Relaxed structures: R-3m MgAl2Se4(0001) on C2/c NdNbO4(22-1)

4 cells of MgAl2Se4(0001) on 1 of NdNbO4(22-1), with [10-10] along [1-10]; the film is strained by +1.8% and −1.4% in the plane and +0.3% along its normal. The learned potential PET-MAD placed the film on the substrate, for up to three pairs of terminations. DFT then relaxed up to 6 Å on each side of the interface, with the rest of the substrate held and the rest of the film rigid, and the same atoms of each slab alone.

The interface (16 Al, 8 Mg, 12 Nb, 12 Nd, 48 O and 32 Se atoms), relaxed in r2SCAN+rVV10:
128
Lattice="6.7012 0 0 -0.2422 7.7823 0 0 0 56" pbc="T T F"
O 1.882 7.749 6.729
O 0.384 2.543 7.636
O 4.81 0.501 7.794
O 4.554 3.832 7.932
Nb 5.453 2.19 8.349
Nb 2.528 0.107 8.414
Nd 2.202 3.94 8.414
Nd 5.456 6.121 8.469
O 3.127 6.185 8.831
O 2.953 1.916 9.113
O 0.562 7.513 9.158
O 0.228 4.502 9.726
O 5.679 1.916 10.18
O 2.754 4.378 10.781
O 5.05 6.453 10.752
O 2.803 -0.001 11.138
Nb 3.339 6.097 11.425
Nd 0.347 0.303 11.465
Nd 3.698 2.23 11.551
Nb 0.421 4.203 11.563
O 1.232 2.528 11.999
O 5.404 3.943 12.18
O 1.025 5.896 12.166
O 5.09 0.722 12.903
O 3.557 5.878 13.259
O 0.952 0.647 13.924
O 3.243 2.716 13.904
O 0.698 4.1 14.153
Nb 1.513 2.395 14.479
Nd 4.954 4.345 14.575
Nd 1.624 6.293 14.627
Nb 5.307 0.461 14.724
O 5.88 6.538 15.049
O 3.576 0.14 15.298
O 5.868 2.209 15.278
O 3.02 4.761 15.943
O 1.73 2.134 16.299
O 1.173 6.755 16.944
O 5.583 4.686 16.963
O 5.571 0.357 17.193
Nb 6.144 6.434 17.518
Nd 3.126 0.602 17.615
Nd 6.497 2.55 17.667
Nb 3.237 4.5 17.763
O 4.052 2.795 18.088
O 1.506 4.179 18.338
O 3.798 6.248 18.318
O 1.192 1.017 18.983
O 6.361 6.173 19.338
O 3.748 0.975 20.036
O 6.061 2.939 20.015
O 3.512 4.377 20.229
Nb 4.335 2.694 20.64
Nd 1.067 4.639 20.63
Nd 4.411 6.598 20.724
Nb 1.421 0.783 20.806
O 1.973 6.858 21.122
O 6.399 0.427 21.441
O 1.986 2.516 21.395
O 5.748 4.959 21.88
O 4.488 2.364 22.477
O 1.825 4.943 22.956
O 3.962 7.151 23.067
O 1.704 0.692 23.295
Nb 2.211 6.723 23.624
Nd 6.049 0.78 23.72
Nb 5.968 4.701 23.703
Nd 2.533 2.944 23.776
O 0.143 3.031 23.996
O 0.007 6.394 24.153
O 4.309 4.472 24.382
O 2.463 6.736 25.42
Se 1.274 0.955 26.795
Se 1.292 4.468 26.782
Se 4.876 6.57 26.827
Se 4.65 2.581 26.866
Al 2.405 6.641 27.282
Al 2.438 2.698 27.944
Al 5.823 4.597 27.86
Al 5.886 0.729 27.974
Se 2.373 6.713 29.74
Se 5.787 4.712 30.129
Se 5.91 0.865 30.219
Se 2.498 2.807 30.193
Mg 1.445 0.828 31.526
Mg 4.735 2.773 31.526
Mg 1.324 4.719 31.526
Mg 4.614 6.665 31.526
Se 3.684 0.803 32.961
Se 0.273 2.749 32.961
Se 3.563 4.694 32.961
Se 0.152 6.64 32.961
Al 3.672 0.839 35.249
Al 0.261 2.784 35.249
Al 3.551 4.73 35.249
Al 0.14 6.675 35.249
Se 1.436 0.855 36.299
Se 4.726 2.8 36.299
Se 1.315 4.746 36.299
Se 4.605 6.691 36.299
Se 3.684 0.796 39.648
Se 0.273 2.742 39.648
Se 3.563 4.687 39.648
Se 0.152 6.633 39.648
Al 1.448 0.814 40.697
Al 4.738 2.759 40.697
Al 1.327 4.705 40.697
Al 4.617 6.651 40.697
Se 1.44 0.853 42.985
Se 4.73 2.799 42.985
Se 1.319 4.744 42.985
Se 4.609 6.69 42.985
Mg 3.679 0.828 44.418
Mg 0.268 2.773 44.418
Mg 3.558 4.719 44.418
Mg 0.146 6.665 44.418
Se 5.916 0.808 45.851
Se 2.505 2.754 45.851
Se 5.795 4.699 45.851
Se 2.384 6.645 45.851
Al 5.899 0.902 48.135
Al 2.488 2.848 48.135
Al 5.778 4.794 48.135
Al 2.367 6.739 48.135
Se 3.663 0.917 49.19
Se 0.252 2.862 49.19
Se 3.542 4.808 49.19
Se 0.131 6.753 49.19

The strained slab of R-3m MgAl2Se4(0001) alone (16 Al, 8 Mg and 32 Se atoms), relaxed in r2SCAN+rVV10:
56
Lattice="6.7012 0 0 -0.2422 7.7823 0 0 0 35.84" pbc="T T F"
Se 1.467 0.757 6.707
Se 4.757 2.703 6.706
Se 1.346 4.65 6.704
Se 4.637 6.595 6.704
Al 5.932 0.772 7.76
Al 2.519 2.719 7.76
Al 5.812 4.665 7.76
Al 2.4 6.61 7.761
Se 5.915 0.869 10.042
Se 2.504 2.814 10.042
Se 5.794 4.76 10.042
Se 2.384 6.707 10.043
Mg 1.452 0.849 11.472
Mg 4.742 2.795 11.472
Mg 1.331 4.741 11.472
Mg 4.621 6.686 11.472
Se 3.691 0.825 12.908
Se 0.28 2.77 12.908
Se 3.57 4.716 12.908
Se 0.159 6.662 12.908
Al 3.679 0.86 15.195
Al 0.268 2.806 15.195
Al 3.558 4.751 15.195
Al 0.147 6.697 15.195
Se 1.442 0.876 16.245
Se 4.733 2.822 16.245
Se 1.321 4.767 16.245
Se 4.612 6.713 16.245
Se 3.691 0.818 19.594
Se 0.28 2.763 19.594
Se 3.57 4.709 19.594
Se 0.159 6.654 19.594
Al 1.455 0.835 20.643
Al 4.745 2.781 20.643
Al 1.334 4.726 20.643
Al 4.624 6.672 20.643
Se 1.447 0.875 22.931
Se 4.737 2.82 22.931
Se 1.326 4.766 22.931
Se 4.616 6.711 22.931
Mg 3.685 0.849 24.365
Mg 0.274 2.795 24.365
Mg 3.564 4.741 24.365
Mg 0.153 6.686 24.365
Se 5.923 0.83 25.797
Se 2.512 2.775 25.797
Se 5.802 4.721 25.797
Se 2.391 6.666 25.797
Al 5.906 0.924 28.081
Al 2.495 2.869 28.081
Al 5.785 4.815 28.081
Al 2.374 6.761 28.081
Se 3.67 0.938 29.136
Se 0.259 2.884 29.136
Se 3.549 4.829 29.136
Se 0.137 6.775 29.136
